Relaxed structures from a DFT study of interstitial Cu at the Lomer edge dislocation in Ge (Fd-3m)

They can include metastable forms and reference structures, such as a clean host or a free molecule. Learned potentials proposed many of the starting structures, and made any amorphous part.

The defect in the dipole's cell (CuGe560, net moment 1 μB), relaxed in r2SCAN:
561
Lattice="19.962 -20.1924 -2.0262 19.9653 20.1924 1.9898 0 0 16.0607" pbc="T T T"
Ge 20.075 -18.023 -0.023
Ge 22.173 -16.584 -0.025
Ge 18.227 -16.5 -0.039
Ge 20.491 -12.266 -0.023
Ge 24.491 -12.281 -0.032
Ge 16.585 -12.213 -0.017
Ge 12.656 -12.094 -0.013
Ge 26.553 -10.864 -0.039
Ge 14.658 -10.77 -0.015
Ge 18.556 -10.795 -0.019
Ge 22.496 -10.821 -0.026
Ge 8.647 -6.779 -0.009
Ge 12.637 -6.777 -0.013
Ge 16.51 -6.615 -0.015
Ge 20.379 -6.497 -0.021
Ge 24.406 -6.459 -0.026
Ge 28.541 -6.299 -0.015
Ge 32.659 -6.28 -0.004
Ge 10.641 -5.478 -0.01
Ge 6.785 -5.269 -0.008
Ge 14.5 -5.269 -0.013
Ge 18.341 -5.06 -0.018
Ge 22.315 -5.036 -0.021
Ge 26.37 -4.96 -0.024
Ge 34.834 -4.938 -0.019
Ge 30.592 -4.746 0.007
Ge 9.4 -1.313 -0.01
Ge 11.89 -1.313 -0.011
Ge 5.646 -0.821 -0.005
Ge 15.643 -0.821 -0.016
Ge 1.622 -0.743 -0.002
Ge 19.67 -0.745 -0.019
Ge 23.704 -0.694 -0.021
Ge 37.52 -0.684 -0.038
Ge 27.804 -0.563 -0.019
Ge 33.409 -0.547 -0.004
Ge 36.143 2.291 1.934
Ge 19.739 -19.429 1.989
Ge 22.342 -15.154 1.986
Ge 18.377 -15.111 1.99
Ge 20.408 -13.686 1.988
Ge 24.428 -13.739 1.981
Ge 16.524 -13.579 1.993
Ge 10.642 -9.434 1.997
Ge 14.655 -9.431 1.993
Ge 18.549 -9.404 1.991
Ge 22.485 -9.374 1.982
Ge 26.537 -9.375 1.965
Ge 30.597 -9.337 1.978
Ge 8.631 -8.109 1.999
Ge 12.652 -8.108 1.995
Ge 16.577 -7.984 1.993
Ge 20.473 -7.924 1.987
Ge 24.48 -7.929 1.979
Ge 28.537 -7.872 1.956
Ge 10.644 -4.177 1.997
Ge 6.879 -3.908 1.999
Ge 14.412 -3.909 1.995
Ge 18.147 -3.644 1.99
Ge 22.104 -3.606 1.987
Ge 26.161 -3.514 1.985
Ge 35.069 -3.488 1.994
Ge 8.876 -2.599 1.998
Ge 12.414 -2.602 1.996
Ge 5.209 -2.217 2.003
Ge 16.081 -2.218 1.992
Ge 20.015 -2.154 1.99
Ge 24.004 -2.115 1.99
Ge 37.226 -2.094 1.976
Ge 28.093 -1.99 2
Ge 8.285 1.974 1.999
Ge 13.013 1.974 1.993
Ge 4.126 2.118 2.002
Ge 17.177 2.116 1.99
Ge 21.196 2.159 1.986
Ge 25.147 2.221 1.983
Ge 28.855 2.577 1.995
Ge 32.397 2.605 1.983
Ge 10.647 3.245 1.996
Ge 6.316 3.501 1.998
Ge 14.981 3.5 1.993
Ge 19.093 3.605 1.989
Ge 23.076 3.642 1.985
Ge 26.847 3.885 1.989
Ge 34.402 3.91 1.975
Ge 30.615 4.168 1.983
Ge 8.619 7.829 1.996
Ge 12.669 7.833 1.995
Ge 16.751 7.926 1.992
Ge 20.766 7.919 1.987
Ge 24.67 7.973 1.983
Ge 28.597 8.096 1.98
Ge 10.642 9.34 1.994
Ge 14.681 9.352 1.994
Ge 18.756 9.37 1.99
Ge 22.698 9.394 1.984
Ge 26.594 9.42 1.982
Ge 30.608 9.422 1.979
Ge 24.741 13.579 1.983
Ge 16.837 13.746 1.997
Ge 20.868 13.699 1.989
Ge 22.907 15.133 1.987
Ge 18.932 15.163 1.993
Ge 30.351 -3.287 2.08
Ge 33.223 -1.874 2.097
Ge 20.075 -18.023 4
Ge 22.173 -16.584 3.995
Ge 18.227 -16.5 4.019
Ge 20.492 -12.265 3.999
Ge 24.494 -12.277 3.991
Ge 16.585 -12.213 4.003
Ge 12.656 -12.093 4.004
Ge 26.557 -10.857 3.989
Ge 14.658 -10.769 4.003
Ge 18.556 -10.794 4
Ge 22.496 -10.819 3.994
Ge 8.646 -6.779 4.007
Ge 12.634 -6.778 4.003
Ge 16.503 -6.616 4.002
Ge 20.366 -6.5 3.996
Ge 24.377 -6.473 3.992
Ge 28.422 -6.436 3.989
Ge 32.626 -6.305 3.985
Ge 10.64 -5.478 4.005
Ge 6.785 -5.268 4.007
Ge 14.496 -5.269 4.003
Ge 18.333 -5.06 3.998
Ge 22.297 -5.04 3.995
Ge 26.331 -4.979 3.991
Ge 34.835 -4.959 3.983
Ge 30.428 -4.944 3.986
Cu 31.705 -2.461 3.985
Ge 9.404 -1.312 4.005
Ge 11.892 -1.314 4.004
Ge 5.659 -0.819 4.01
Ge 15.641 -0.82 3.999
Ge 1.651 -0.736 4.013
Ge 19.664 -0.744 3.997
Ge 23.694 -0.69 3.994
Ge 37.569 -0.664 3.979
Ge 27.772 -0.548 3.991
Ge 33.695 -0.367 3.983
Ge 7.88 0.559 4.008
Ge 13.418 0.558 4.001
Ge 3.792 0.703 4.012
Ge 17.514 0.698 3.998
Ge 21.547 0.752 3.995
Ge 25.57 0.83 3.993
Ge 35.82 0.989 3.981
Ge 29.395 1.257 3.988
Ge 31.917 1.295 3.987
Ge 10.647 4.78 4.004
Ge 6.442 4.961 4.008
Ge 14.852 4.962 4.001
Ge 18.916 5.038 3.997
Ge 22.897 5.057 3.994
Ge 26.752 5.256 3.989
Ge 34.48 5.268 3.985
Ge 30.613 5.472 3.987
Ge 8.595 6.312 4.005
Ge 12.695 6.314 4.003
Ge 16.825 6.458 4
Ge 20.859 6.493 3.996
Ge 24.739 6.601 3.991
Ge 28.613 6.767 3.989
Ge 32.61 6.77 3.985
Ge 18.759 10.82 3.998
Ge 22.699 10.789 3.992
Ge 26.594 10.76 3.99
Ge 14.682 10.853 4.003
Ge 24.671 12.208 3.991
Ge 16.758 12.27 3.998
Ge 20.771 12.269 3.995
Ge 12.663 12.368 4.009
Ge 23.108 16.55 3.994
Ge 19.153 16.595 4.002
Ge 21.243 18.044 3.999
Ge 30.354 -3.287 5.893
Ge 33.225 -1.872 5.871
Ge 19.705 -19.435 6.005
Ge 22.342 -15.153 6.005
Ge 18.383 -15.104 6.025
Ge 20.412 -13.68 6.014
Ge 24.427 -13.739 6.002
Ge 16.521 -13.581 6.012
Ge 10.642 -9.435 6.014
Ge 14.654 -9.431 6.011
Ge 18.549 -9.403 6.01
Ge 22.484 -9.374 6.006
Ge 26.536 -9.376 6.014
Ge 30.597 -9.337 5.995
Ge 8.63 -8.109 6.015
Ge 12.651 -8.108 6.012
Ge 16.577 -7.984 6.01
Ge 20.473 -7.923 6.006
Ge 24.48 -7.929 6.005
Ge 28.536 -7.873 6.021
Ge 10.644 -4.176 6.013
Ge 6.879 -3.908 6.015
Ge 14.412 -3.908 6.011
Ge 18.147 -3.643 6.005
Ge 22.105 -3.605 6.001
Ge 26.163 -3.513 5.996
Ge 35.071 -3.488 5.972
Ge 8.876 -2.599 6.013
Ge 12.414 -2.602 6.013
Ge 5.21 -2.217 6.017
Ge 16.081 -2.217 6.007
Ge 20.016 -2.153 6.005
Ge 24.005 -2.114 5.999
Ge 37.226 -2.095 5.981
Ge 28.096 -1.989 5.982
Ge 8.285 1.974 6.017
Ge 13.012 1.974 6.01
Ge 4.126 2.118 6.022
Ge 17.177 2.116 6.006
Ge 21.197 2.159 6.003
Ge 25.147 2.221 6.003
Ge 36.143 2.291 6.029
Ge 28.855 2.577 5.98
Ge 32.397 2.606 5.99
Ge 10.647 3.245 6.014
Ge 6.316 3.501 6.017
Ge 14.981 3.5 6.01
Ge 19.093 3.605 6.006
Ge 23.077 3.642 6.004
Ge 26.846 3.885 5.989
Ge 34.401 3.911 5.995
Ge 30.615 4.168 5.992
Ge 8.616 7.827 6.014
Ge 12.669 7.832 6.012
Ge 16.752 7.924 6.008
Ge 20.767 7.919 6.004
Ge 24.671 7.973 5.999
Ge 28.598 8.096 5.997
Ge 10.638 9.335 6.013
Ge 14.682 9.349 6.01
Ge 18.756 9.37 6.007
Ge 22.698 9.394 6
Ge 26.594 9.42 5.998
Ge 30.608 9.423 5.995
Ge 24.741 13.578 5.999
Ge 16.835 13.727 6.008
Ge 20.869 13.695 6.004
Ge 22.908 15.133 6.002
Ge 18.931 15.158 6.005
Ge 20.058 -18.031 8.014
Ge 22.16 -16.589 8.01
Ge 18.181 -16.544 8.014
Ge 20.492 -12.263 8.021
Ge 24.491 -12.281 8.015
Ge 16.582 -12.213 8.02
Ge 12.653 -12.096 8.021
Ge 26.553 -10.864 8.018
Ge 14.655 -10.771 8.019
Ge 18.554 -10.796 8.018
Ge 22.497 -10.818 8.016
Ge 8.647 -6.778 8.023
Ge 12.637 -6.776 8.019
Ge 16.509 -6.613 8.017
Ge 20.379 -6.495 8.012
Ge 24.407 -6.457 8.008
Ge 28.541 -6.299 7.99
Ge 32.66 -6.28 7.975
Ge 10.641 -5.477 8.02
Ge 6.785 -5.268 8.023
Ge 14.5 -5.268 8.019
Ge 18.342 -5.059 8.013
Ge 22.316 -5.035 8.01
Ge 26.371 -4.959 8.005
Ge 34.835 -4.938 7.984
Ge 30.593 -4.746 7.965
Ge 9.399 -1.313 8.021
Ge 11.889 -1.312 8.02
Ge 5.646 -0.821 8.027
Ge 15.643 -0.82 8.016
Ge 1.623 -0.742 8.028
Ge 19.67 -0.745 8.014
Ge 23.705 -0.694 8.01
Ge 37.521 -0.684 7.996
Ge 27.805 -0.563 8.001
Ge 33.41 -0.546 7.972
Ge 7.872 0.558 8.024
Ge 13.418 0.558 8.018
Ge 3.774 0.699 8.028
Ge 17.517 0.698 8.014
Ge 21.554 0.75 8.011
Ge 25.585 0.819 8.008
Ge 35.648 0.836 7.988
Ge 29.363 1.29 7.991
Ge 31.86 1.305 7.987
Ge 10.647 4.78 8.022
Ge 6.441 4.961 8.026
Ge 14.852 4.962 8.018
Ge 18.916 5.038 8.014
Ge 22.897 5.058 8.011
Ge 26.754 5.25 7.999
Ge 34.474 5.268 8.004
Ge 30.611 5.467 8.001
Ge 8.595 6.312 8.024
Ge 12.695 6.314 8.02
Ge 16.825 6.458 8.017
Ge 20.859 6.493 8.013
Ge 24.742 6.598 8.004
Ge 28.613 6.764 8.004
Ge 32.606 6.769 8.002
Ge 18.76 10.82 8.016
Ge 22.699 10.788 8.009
Ge 26.594 10.759 8.007
Ge 14.682 10.853 8.018
Ge 24.671 12.207 8.007
Ge 16.759 12.269 8.018
Ge 20.771 12.269 8.012
Ge 12.663 12.368 8.014
Ge 19.153 16.595 8.009
Ge 23.108 16.55 8.01
Ge 21.244 18.045 8.007
Ge 19.692 -19.442 10.019
Ge 22.335 -15.159 10.02
Ge 18.359 -15.131 10.022
Ge 20.396 -13.698 10.02
Ge 24.421 -13.743 10.019
Ge 16.514 -13.589 10.024
Ge 10.642 -9.433 10.028
Ge 14.656 -9.429 10.025
Ge 18.553 -9.4 10.023
Ge 22.497 -9.363 10.018
Ge 26.566 -9.338 10.01
Ge 30.607 -9.317 10.005
Ge 8.63 -8.108 10.03
Ge 12.652 -8.107 10.026
Ge 16.58 -7.983 10.024
Ge 20.48 -7.92 10.02
Ge 24.494 -7.917 10.017
Ge 28.577 -7.813 10.007
Ge 10.643 -4.176 10.028
Ge 6.872 -3.907 10.03
Ge 14.416 -3.907 10.026
Ge 18.162 -3.641 10.021
Ge 22.141 -3.601 10.017
Ge 26.253 -3.494 10.012
Ge 34.963 -3.488 10.001
Ge 30.602 -3.225 9.995
Ge 8.872 -2.6 10.028
Ge 12.415 -2.601 10.028
Ge 5.197 -2.219 10.033
Ge 16.09 -2.218 10.023
Ge 20.036 -2.154 10.02
Ge 24.054 -2.111 10.017
Ge 37.161 -2.104 10
Ge 28.223 -1.971 10.011
Ge 32.99 -1.966 9.99
Ge 8.279 1.973 10.032
Ge 13.012 1.974 10.026
Ge 4.114 2.115 10.037
Ge 17.178 2.116 10.022
Ge 21.197 2.157 10.019
Ge 25.149 2.216 10.015
Ge 36.074 2.224 10.004
Ge 28.838 2.582 10.003
Ge 32.385 2.584 10.005
Ge 10.645 3.244 10.029
Ge 6.309 3.499 10.033
Ge 14.981 3.5 10.026
Ge 19.093 3.605 10.022
Ge 23.077 3.64 10.018
Ge 26.836 3.892 10.009
Ge 34.384 3.898 10.005
Ge 30.609 4.158 10.005
Ge 8.619 7.83 10.033
Ge 12.669 7.834 10.028
Ge 16.751 7.926 10.024
Ge 20.766 7.919 10.02
Ge 24.672 7.97 10.013
Ge 28.597 8.093 10.013
Ge 10.642 9.341 10.031
Ge 14.681 9.352 10.026
Ge 18.757 9.37 10.024
Ge 22.7 9.392 10.016
Ge 26.594 9.418 10.015
Ge 30.606 9.421 10.011
Ge 24.741 13.579 10.014
Ge 16.837 13.745 10.02
Ge 20.869 13.698 10.019
Ge 22.907 15.133 10.016
Ge 18.932 15.163 10.017
Ge 20.057 -18.034 12.025
Ge 22.157 -16.592 12.023
Ge 18.18 -16.546 12.027
Ge 20.495 -12.262 12.019
Ge 24.501 -12.268 12.02
Ge 16.583 -12.213 12.028
Ge 12.654 -12.096 12.031
Ge 14.656 -10.771 12.03
Ge 18.556 -10.796 12.027
Ge 22.5 -10.816 12.02
Ge 26.567 -10.841 12.019
Ge 8.646 -6.777 12.037
Ge 12.638 -6.775 12.033
Ge 16.512 -6.612 12.031
Ge 20.385 -6.493 12.026
Ge 24.419 -6.45 12.022
Ge 28.554 -6.298 12.019
Ge 32.66 -6.29 12.016
Ge 10.641 -5.477 12.036
Ge 6.784 -5.268 12.038
Ge 14.501 -5.268 12.033
Ge 18.346 -5.059 12.028
Ge 22.325 -5.034 12.025
Ge 26.39 -4.954 12.021
Ge 34.823 -4.947 12.013
Ge 30.605 -4.76 12.017
Ge 9.398 -1.313 12.036
Ge 11.889 -1.313 12.035
Ge 5.641 -0.822 12.041
Ge 15.646 -0.821 12.03
Ge 1.613 -0.745 12.043
Ge 19.675 -0.746 12.028
Ge 23.714 -0.694 12.025
Ge 37.503 -0.689 12.009
Ge 27.82 -0.557 12.021
Ge 33.398 -0.555 12.014
Ge 7.868 0.556 12.039
Ge 13.419 0.557 12.032
Ge 3.768 0.696 12.043
Ge 17.52 0.697 12.028
Ge 21.559 0.749 12.025
Ge 25.592 0.82 12.023
Ge 35.627 0.826 12.011
Ge 29.363 1.302 12.018
Ge 31.856 1.303 12.017
Ge 10.646 4.781 12.037
Ge 6.439 4.962 12.041
Ge 14.851 4.964 12.033
Ge 18.915 5.039 12.029
Ge 22.896 5.056 12.025
Ge 26.75 5.251 12.02
Ge 34.47 5.256 12.015
Ge 30.609 5.456 12.018
Ge 8.595 6.314 12.04
Ge 12.694 6.316 12.036
Ge 16.823 6.46 12.033
Ge 20.859 6.493 12.028
Ge 24.739 6.6 12.022
Ge 28.613 6.759 12.019
Ge 32.603 6.761 12.016
Ge 18.757 10.826 12.029
Ge 22.7 10.788 12.024
Ge 26.594 10.759 12.021
Ge 14.681 10.867 12.028
Ge 24.671 12.208 12.022
Ge 16.757 12.281 12.029
Ge 20.772 12.27 12.026
Ge 12.667 12.394 12.024
Ge 19.111 16.595 12.027
Ge 23.09 16.551 12.025
Ge 21.216 18.04 12.024
Ge 19.704 -19.436 14.034
Ge 22.34 -15.155 14.026
Ge 18.382 -15.105 14.016
Ge 20.411 -13.681 14.023
Ge 24.426 -13.741 14.022
Ge 16.521 -13.582 14.035
Ge 10.643 -9.435 14.042
Ge 14.656 -9.43 14.038
Ge 18.553 -9.402 14.035
Ge 22.493 -9.369 14.028
Ge 26.565 -9.34 14.028
Ge 30.607 -9.317 14.029
Ge 8.631 -8.109 14.044
Ge 12.652 -8.108 14.04
Ge 16.58 -7.984 14.037
Ge 20.479 -7.922 14.032
Ge 24.491 -7.921 14.027
Ge 28.575 -7.814 14.03
Ge 10.643 -4.176 14.043
Ge 6.872 -3.907 14.045
Ge 14.416 -3.907 14.041
Ge 18.162 -3.642 14.035
Ge 22.14 -3.601 14.032
Ge 26.253 -3.495 14.03
Ge 34.963 -3.488 14.026
Ge 30.602 -3.225 14.039
Ge 8.872 -2.6 14.043
Ge 12.415 -2.602 14.042
Ge 5.197 -2.22 14.048
Ge 16.089 -2.219 14.038
Ge 20.036 -2.154 14.035
Ge 24.054 -2.111 14.033
Ge 37.16 -2.105 14.018
Ge 28.223 -1.97 14.032
Ge 32.99 -1.966 14.039
Ge 8.28 1.972 14.046
Ge 13.012 1.973 14.039
Ge 4.114 2.114 14.05
Ge 17.178 2.115 14.035
Ge 21.197 2.157 14.033
Ge 25.148 2.216 14.031
Ge 36.073 2.222 14.02
Ge 28.837 2.581 14.033
Ge 32.385 2.584 14.029
Ge 10.645 3.243 14.043
Ge 6.309 3.498 14.046
Ge 14.981 3.499 14.04
Ge 19.093 3.604 14.036
Ge 23.077 3.639 14.033
Ge 26.836 3.891 14.03
Ge 34.384 3.897 14.025
Ge 30.609 4.158 14.03
Ge 8.623 7.839 14.044
Ge 12.67 7.841 14.042
Ge 16.748 7.932 14.039
Ge 20.765 7.921 14.034
Ge 24.672 7.97 14.031
Ge 28.598 8.093 14.026
Ge 10.646 9.354 14.043
Ge 14.679 9.364 14.04
Ge 18.755 9.374 14.037
Ge 22.7 9.393 14.031
Ge 26.594 9.418 14.028
Ge 30.607 9.421 14.024
Ge 24.739 13.58 14.029
Ge 16.833 13.746 14.039
Ge 20.865 13.699 14.034
Ge 22.904 15.133 14.032
Ge 18.926 15.161 14.035
Ge 13.418 0.557 16.047
Ge 17.517 0.698 16.043
Ge 21.553 0.749 16.04
Ge 25.585 0.819 16.039
Ge 35.648 0.836 16.035
Ge 29.363 1.289 16.045
Ge 31.86 1.305 16.047
Ge 10.647 4.782 16.048
Ge 14.852 4.963 16.046
Ge 18.915 5.04 16.042
Ge 22.896 5.058 16.039
Ge 26.754 5.25 16.04
Ge 34.474 5.267 16.027
Ge 30.611 5.466 16.033
Ge 8.597 6.314 16.048
Ge 12.695 6.316 16.047
Ge 16.823 6.46 16.044
Ge 20.859 6.493 16.041
Ge 24.742 6.598 16.039
Ge 28.613 6.764 16.034
Ge 32.606 6.769 16.029
Ge 18.757 10.826 16.045
Ge 22.699 10.79 16.038
Ge 26.594 10.759 16.035
Ge 24.671 12.208 16.036
Ge 16.757 12.281 16.048
Ge 20.77 12.271 16.041
Ge 19.111 16.595 16.045
Ge 23.09 16.551 16.04
Ge 21.215 18.04 16.041
Ge 7.872 0.557 16.054
Ge 3.774 0.698 16.058
Ge 6.443 4.963 16.051
Ge 14.681 10.866 16.053
Ge 12.667 12.394 16.06
